Relaxed structures from a DFT study of H2 adsorbed on Al-terminated θ-CuAl2(001) precovered with 9.6 Cl per nm²

They can include metastable forms and reference structures, such as a clean host or a free molecule. Learned potentials proposed many of the starting structures, and made any amorphous part.

A slab (Al64Cl14Cu24H2), relaxed in rev-vdW-DF2 with the first 48 atoms held:
104
Lattice="12.0884 0 0 0 12.0884 0 0 0 25" pbc="T T F"
Al 3.979 0.957 6
Al 10.023 0.957 6
Al 0.957 2.065 6
Al 7.001 2.065 6
Al 5.088 3.979 6
Al 11.132 3.979 6
Al 2.065 5.088 6
Al 8.11 5.088 6
Al 3.979 7.001 6
Al 10.023 7.001 6
Al 0.957 8.11 6
Al 7.001 8.11 6
Al 5.088 10.023 6
Al 11.132 10.023 6
Al 2.065 11.132 6
Al 8.11 11.132 6
Cu 0 0 7.218
Cu 6.044 0 7.218
Cu 3.022 3.022 7.218
Cu 9.066 3.022 7.218
Cu 0 6.044 7.218
Cu 6.044 6.044 7.218
Cu 3.022 9.066 7.218
Cu 9.066 9.066 7.218
Al 2.065 0.957 8.435
Al 8.11 0.957 8.435
Al 5.088 2.065 8.435
Al 11.132 2.065 8.435
Al 0.957 3.979 8.435
Al 7.001 3.979 8.435
Al 3.979 5.088 8.435
Al 10.023 5.088 8.435
Al 2.065 7.001 8.435
Al 8.11 7.001 8.435
Al 5.088 8.11 8.435
Al 11.132 8.11 8.435
Al 0.957 10.023 8.435
Al 7.001 10.023 8.435
Al 3.979 11.132 8.435
Al 10.023 11.132 8.435
Cu 0 0 9.653
Cu 6.044 0 9.653
Cu 3.022 3.022 9.653
Cu 9.066 3.022 9.653
Cu 0 6.044 9.653
Cu 6.044 6.044 9.653
Cu 3.022 9.066 9.653
Cu 9.066 9.066 9.653
Al 6.9 2.118 10.655
Al 11.201 3.875 10.711
Al 11.235 9.996 10.707
Al 3.958 0.905 10.823
Al 0.985 2.016 10.801
Al 3.947 6.979 10.791
Al 5.2 9.884 10.754
Al 2.071 11.142 10.821
Al 8.118 11.157 10.833
Al 10.025 0.919 10.901
Al 5.007 4.016 10.857
Al 2.089 5.081 10.927
Al 8.091 5.117 10.867
Al 10.012 7.007 10.9
Al 1.063 8.05 10.914
Al 7.15 7.971 11.092
Cu 9.005 2.925 12.04
Cu 3.131 9.159 12.005
Cu 0.017 0.014 12.131
Cu 9.246 9.213 12.085
Cu 5.955 11.867 12.059
Cu 2.966 2.922 12.172
Cu 0.013 6.023 12.153
Cu 5.979 6.005 12.413
Al 9.984 4.969 12.906
Al 6.877 3.674 12.983
Al 7.809 1.055 13.082
Al 0.75 3.855 13.123
Al 11.313 8.215 13.088
Al 4.995 1.754 13.241
Al 1.153 10.052 13.194
Al 10.898 2.026 13.398
Al 4.45 7.694 13.37
Al 7.38 10.143 13.403
Al 1.553 1.328 13.502
Al 4.111 10.826 13.537
Al 10.583 10.785 13.48
Al 4.308 4.435 13.564
Al 0.909 6.419 14.367
Al 7.172 6.57 14.486
Cl 5.336 9.363 14.921
Cl 9.123 5.356 14.966
Cl 8.279 8.499 15.025
Cl 7.832 11.839 14.987
Cl 4.508 0.513 15.103
Cl 2.975 7.011 15.086
Cl 2.227 10.354 15.148
Cl 10.1 2.1 15.412
Cl 0.784 4.525 15.477
Cl 11.639 7.676 15.549
Cl 1.389 1.367 15.631
Cl 4.116 3.861 15.626
Cl 10.852 10.85 15.607
Cl 6.208 6.3 16.373
H 7.434 2.624 16.648
H 6.74 2.916 16.665

A slab (Al64Cl14Cu24H2), relaxed in rev-vdW-DF2 with the first 48 atoms held:
104
Lattice="12.0884 0 0 0 12.0884 0 0 0 25" pbc="T T F"
Al 3.979 0.957 6
Al 10.023 0.957 6
Al 0.957 2.065 6
Al 7.001 2.065 6
Al 5.088 3.979 6
Al 11.132 3.979 6
Al 2.065 5.088 6
Al 8.11 5.088 6
Al 3.979 7.001 6
Al 10.023 7.001 6
Al 0.957 8.11 6
Al 7.001 8.11 6
Al 5.088 10.023 6
Al 11.132 10.023 6
Al 2.065 11.132 6
Al 8.11 11.132 6
Cu 0 0 7.218
Cu 6.044 0 7.218
Cu 3.022 3.022 7.218
Cu 9.066 3.022 7.218
Cu 0 6.044 7.218
Cu 6.044 6.044 7.218
Cu 3.022 9.066 7.218
Cu 9.066 9.066 7.218
Al 2.065 0.957 8.435
Al 8.11 0.957 8.435
Al 5.088 2.065 8.435
Al 11.132 2.065 8.435
Al 0.957 3.979 8.435
Al 7.001 3.979 8.435
Al 3.979 5.088 8.435
Al 10.023 5.088 8.435
Al 2.065 7.001 8.435
Al 8.11 7.001 8.435
Al 5.088 8.11 8.435
Al 11.132 8.11 8.435
Al 0.957 10.023 8.435
Al 7.001 10.023 8.435
Al 3.979 11.132 8.435
Al 10.023 11.132 8.435
Cu 0 0 9.653
Cu 6.044 0 9.653
Cu 3.022 3.022 9.653
Cu 9.066 3.022 9.653
Cu 0 6.044 9.653
Cu 6.044 6.044 9.653
Cu 3.022 9.066 9.653
Cu 9.066 9.066 9.653
Al 11.242 3.87 10.643
Al 5.186 9.939 10.734
Al 3.958 0.939 10.816
Al 1.002 2.018 10.809
Al 5.098 3.932 10.757
Al 3.953 6.999 10.767
Al 1.054 8.123 10.831
Al 11.14 10.033 10.773
Al 8.106 11.137 10.794
Al 2.083 11.162 10.82
Al 9.995 0.9 10.889
Al 7.01 1.978 10.892
Al 2.119 5.096 10.873
Al 8.11 5.079 10.913
Al 10.014 6.979 10.873
Al 7.067 8.023 10.961
Cu 3.172 9.21 12.024
Cu 5.929 11.966 12.01
Cu 9.026 2.918 12.14
Cu 3.004 2.979 12.135
Cu 0.013 0.01 12.155
Cu 5.979 5.981 12.22
Cu 0.18 6.11 12.153
Cu 9.042 9.042 12.336
Al 10.216 4.95 12.844
Al 11.391 8.257 12.925
Al 11.171 2.151 13.139
Al 6.896 3.805 13.113
Al 5.041 1.861 13.189
Al 0.944 4.003 13.188
Al 1.204 10.112 13.235
Al 4.599 7.732 13.316
Al 7.361 10.549 13.346
Al 1.688 1.331 13.454
Al 4.34 4.513 13.491
Al 10.579 10.707 13.52
Al 4.188 10.977 13.529
Al 7.801 7.12 13.585
Al 8.586 2.01 14.35
Al 0.945 6.711 14.507
Cl 9.582 5.89 14.743
Cl 5.647 9.652 14.831
Cl 3.152 7.215 15.049
Cl 4.626 0.726 15.117
Cl 2.39 10.499 15.142
Cl 7.881 12.082 15.093
Cl 0.961 4.67 15.439
Cl 10.497 2.095 15.457
Cl 6.801 6.966 15.542
Cl 1.537 1.503 15.59
Cl 7.405 3.418 15.56
Cl 4.249 4.217 15.617
Cl 10.844 10.845 15.642
Cl 0.01 7.805 16.093
H 7.989 9.204 17.444
H 8.573 9.67 17.36

A slab (Al64Cl14Cu24H2), relaxed in rev-vdW-DF2 with the first 48 atoms held:
104
Lattice="12.0884 0 0 0 12.0884 0 0 0 25" pbc="T T F"
Al 3.979 0.957 6
Al 10.023 0.957 6
Al 0.957 2.065 6
Al 7.001 2.065 6
Al 5.088 3.979 6
Al 11.132 3.979 6
Al 2.065 5.088 6
Al 8.11 5.088 6
Al 3.979 7.001 6
Al 10.023 7.001 6
Al 0.957 8.11 6
Al 7.001 8.11 6
Al 5.088 10.023 6
Al 11.132 10.023 6
Al 2.065 11.132 6
Al 8.11 11.132 6
Cu 0 0 7.218
Cu 6.044 0 7.218
Cu 3.022 3.022 7.218
Cu 9.066 3.022 7.218
Cu 0 6.044 7.218
Cu 6.044 6.044 7.218
Cu 3.022 9.066 7.218
Cu 9.066 9.066 7.218
Al 2.065 0.957 8.435
Al 8.11 0.957 8.435
Al 5.088 2.065 8.435
Al 11.132 2.065 8.435
Al 0.957 3.979 8.435
Al 7.001 3.979 8.435
Al 3.979 5.088 8.435
Al 10.023 5.088 8.435
Al 2.065 7.001 8.435
Al 8.11 7.001 8.435
Al 5.088 8.11 8.435
Al 11.132 8.11 8.435
Al 0.957 10.023 8.435
Al 7.001 10.023 8.435
Al 3.979 11.132 8.435
Al 10.023 11.132 8.435
Cu 0 0 9.653
Cu 6.044 0 9.653
Cu 3.022 3.022 9.653
Cu 9.066 3.022 9.653
Cu 0 6.044 9.653
Cu 6.044 6.044 9.653
Cu 3.022 9.066 9.653
Cu 9.066 9.066 9.653
Al 11.242 3.87 10.643
Al 5.186 9.939 10.735
Al 3.959 0.939 10.816
Al 1.002 2.018 10.81
Al 5.098 3.932 10.758
Al 3.953 6.999 10.767
Al 1.054 8.123 10.831
Al 11.139 10.034 10.773
Al 8.107 11.137 10.793
Al 2.083 11.162 10.82
Al 9.995 0.901 10.889
Al 7.01 1.979 10.892
Al 2.119 5.096 10.873
Al 8.11 5.079 10.913
Al 10.014 6.979 10.873
Al 7.067 8.023 10.961
Cu 3.171 9.21 12.023
Cu 5.93 11.967 12.01
Cu 9.026 2.918 12.14
Cu 3.004 2.98 12.135
Cu 0.013 0.01 12.154
Cu 5.98 5.982 12.222
Cu 0.181 6.111 12.153
Cu 9.042 9.042 12.337
Al 10.217 4.95 12.843
Al 11.391 8.256 12.925
Al 11.171 2.151 13.139
Al 6.897 3.805 13.114
Al 5.041 1.862 13.189
Al 0.945 4.003 13.187
Al 1.204 10.113 13.235
Al 4.599 7.734 13.315
Al 7.361 10.549 13.345
Al 1.688 1.331 13.454
Al 4.34 4.513 13.492
Al 10.579 10.707 13.52
Al 4.187 10.978 13.529
Al 7.802 7.12 13.589
Al 8.586 2.01 14.35
Al 0.947 6.71 14.506
Cl 9.585 5.888 14.743
Cl 5.645 9.65 14.829
Cl 3.154 7.215 15.048
Cl 4.626 0.725 15.117
Cl 2.39 10.499 15.142
Cl 7.88 12.082 15.093
Cl 0.962 4.67 15.439
Cl 10.497 2.094 15.457
Cl 1.538 1.504 15.59
Cl 7.406 3.418 15.56
Cl 4.25 4.218 15.618
Cl 6.811 6.971 15.55
Cl 10.843 10.846 15.642
Cl 0.011 7.806 16.09
H 8.538 9.72 17.396
H 7.97 9.231 17.456

A slab (Al64Cl14Cu24H2), relaxed in rev-vdW-DF2 with the first 48 atoms held:
104
Lattice="12.0884 0 0 0 12.0884 0 0 0 25" pbc="T T F"
Al 3.979 0.957 6
Al 10.023 0.957 6
Al 0.957 2.065 6
Al 7.001 2.065 6
Al 5.088 3.979 6
Al 11.132 3.979 6
Al 2.065 5.088 6
Al 8.11 5.088 6
Al 3.979 7.001 6
Al 10.023 7.001 6
Al 0.957 8.11 6
Al 7.001 8.11 6
Al 5.088 10.023 6
Al 11.132 10.023 6
Al 2.065 11.132 6
Al 8.11 11.132 6
Cu 0 0 7.218
Cu 6.044 0 7.218
Cu 3.022 3.022 7.218
Cu 9.066 3.022 7.218
Cu 0 6.044 7.218
Cu 6.044 6.044 7.218
Cu 3.022 9.066 7.218
Cu 9.066 9.066 7.218
Al 2.065 0.957 8.435
Al 8.11 0.957 8.435
Al 5.088 2.065 8.435
Al 11.132 2.065 8.435
Al 0.957 3.979 8.435
Al 7.001 3.979 8.435
Al 3.979 5.088 8.435
Al 10.023 5.088 8.435
Al 2.065 7.001 8.435
Al 8.11 7.001 8.435
Al 5.088 8.11 8.435
Al 11.132 8.11 8.435
Al 0.957 10.023 8.435
Al 7.001 10.023 8.435
Al 3.979 11.132 8.435
Al 10.023 11.132 8.435
Cu 0 0 9.653
Cu 6.044 0 9.653
Cu 3.022 3.022 9.653
Cu 9.066 3.022 9.653
Cu 0 6.044 9.653
Cu 6.044 6.044 9.653
Cu 3.022 9.066 9.653
Cu 9.066 9.066 9.653
Al 5.175 9.935 10.734
Al 3.962 0.939 10.82
Al 0.962 2.06 10.78
Al 5.122 3.927 10.764
Al 11.153 3.959 10.842
Al 3.94 6.98 10.756
Al 11.182 9.989 10.766
Al 2.083 11.149 10.82
Al 8.13 11.17 10.756
Al 10.03 0.92 10.879
Al 7.032 1.97 10.926
Al 2.102 5.079 10.878
Al 8.13 5.088 10.902
Al 10.023 6.982 10.901
Al 7.061 8.049 10.926
Al 1.052 8.08 10.925
Cu 3.167 9.171 12.01
Cu 5.94 11.944 12.009
Cu 3.048 2.981 12.138
Cu 0.04 12.063 12.139
Cu 9.075 2.925 12.156
Cu 0.101 6.037 12.157
Cu 5.996 5.987 12.216
Cu 9.121 9.111 12.221
Al 10.03 5.085 13.113
Al 5.094 1.858 13.178
Al 11.199 2.067 13.17
Al 6.992 3.836 13.178
Al 0.958 3.913 13.171
Al 11.276 8.118 13.179
Al 1.164 10.018 13.178
Al 8.05 7.055 13.321
Al 4.67 7.754 13.267
Al 7.359 10.445 13.268
Al 1.729 1.293 13.42
Al 4.428 4.49 13.512
Al 10.62 10.681 13.514
Al 4.206 10.907 13.515
Al 8.61 1.876 14.312
Al 1.156 6.506 14.312
Cl 5.667 9.449 14.793
Cl 3.188 7.253 15.031
Cl 7.858 11.936 15.025
Cl 4.659 0.641 15.085
Cl 2.382 10.454 15.085
Cl 10.146 4.973 15.254
Cl 10.527 1.743 15.413
Cl 1.284 4.588 15.413
Cl 7.79 7.269 15.456
Cl 1.591 1.433 15.566
Cl 7.415 3.2 15.586
Cl 11.924 7.701 15.589
Cl 4.484 4.354 15.66
Cl 10.747 10.626 15.662
H 7.88 9.677 17.605
H 7.433 10.127 18.007

A slab (Al64Cl14Cu24), relaxed in rev-vdW-DF2 with the first 48 atoms held:
102
Lattice="12.0884 0 0 0 12.0884 0 0 0 25" pbc="T T F"
Al 3.979 0.957 6
Al 10.023 0.957 6
Al 0.957 2.065 6
Al 7.001 2.065 6
Al 5.088 3.979 6
Al 11.132 3.979 6
Al 2.065 5.088 6
Al 8.11 5.088 6
Al 3.979 7.001 6
Al 10.023 7.001 6
Al 0.957 8.11 6
Al 7.001 8.11 6
Al 5.088 10.023 6
Al 11.132 10.023 6
Al 2.065 11.132 6
Al 8.11 11.132 6
Cu 0 0 7.218
Cu 6.044 0 7.218
Cu 3.022 3.022 7.218
Cu 9.066 3.022 7.218
Cu 0 6.044 7.218
Cu 6.044 6.044 7.218
Cu 3.022 9.066 7.218
Cu 9.066 9.066 7.218
Al 2.065 0.957 8.435
Al 8.11 0.957 8.435
Al 5.088 2.065 8.435
Al 11.132 2.065 8.435
Al 0.957 3.979 8.435
Al 7.001 3.979 8.435
Al 3.979 5.088 8.435
Al 10.023 5.088 8.435
Al 2.065 7.001 8.435
Al 8.11 7.001 8.435
Al 5.088 8.11 8.435
Al 11.132 8.11 8.435
Al 0.957 10.023 8.435
Al 7.001 10.023 8.435
Al 3.979 11.132 8.435
Al 10.023 11.132 8.435
Cu 0 0 9.653
Cu 6.044 0 9.653
Cu 3.022 3.022 9.653
Cu 9.066 3.022 9.653
Cu 0 6.044 9.653
Cu 6.044 6.044 9.653
Cu 3.022 9.066 9.653
Cu 9.066 9.066 9.653
Al 11.243 3.868 10.638
Al 5.186 9.938 10.736
Al 3.958 0.94 10.816
Al 1.003 2.017 10.811
Al 5.097 3.937 10.762
Al 3.954 6.999 10.767
Al 1.05 8.125 10.829
Al 11.136 10.034 10.775
Al 8.107 11.138 10.791
Al 2.081 11.164 10.82
Al 9.996 0.901 10.887
Al 7.006 1.982 10.891
Al 2.12 5.096 10.872
Al 8.11 5.077 10.914
Al 10.013 6.975 10.872
Al 7.07 8.021 10.964
Cu 3.163 9.211 12.019
Cu 5.929 11.968 12.008
Cu 9.023 2.912 12.139
Cu 3.005 2.982 12.137
Cu 0.01 0.008 12.157
Cu 5.988 5.99 12.235
Cu 0.182 6.109 12.151
Cu 9.043 9.038 12.334
Al 10.222 4.939 12.84
Al 11.389 8.251 12.925
Al 11.169 2.147 13.141
Al 6.901 3.808 13.119
Al 5.043 1.863 13.188
Al 0.944 4 13.186
Al 1.201 10.11 13.236
Al 4.596 7.744 13.307
Al 7.356 10.543 13.338
Al 1.691 1.326 13.453
Al 4.344 4.515 13.495
Al 10.579 10.7 13.524
Al 4.175 10.982 13.519
Al 7.813 7.123 13.606
Al 8.579 1.998 14.347
Al 0.95 6.705 14.504
Cl 9.603 5.867 14.742
Cl 5.626 9.635 14.813
Cl 3.158 7.212 15.042
Cl 4.616 0.72 15.112
Cl 2.379 10.494 15.144
Cl 7.86 12.074 15.093
Cl 0.97 4.665 15.437
Cl 10.492 2.07 15.452
Cl 1.531 1.5 15.588
Cl 7.412 3.417 15.56
Cl 4.261 4.223 15.622
Cl 6.887 7.024 15.595
Cl 10.802 10.814 15.651
Cl 0.018 7.8 16.09
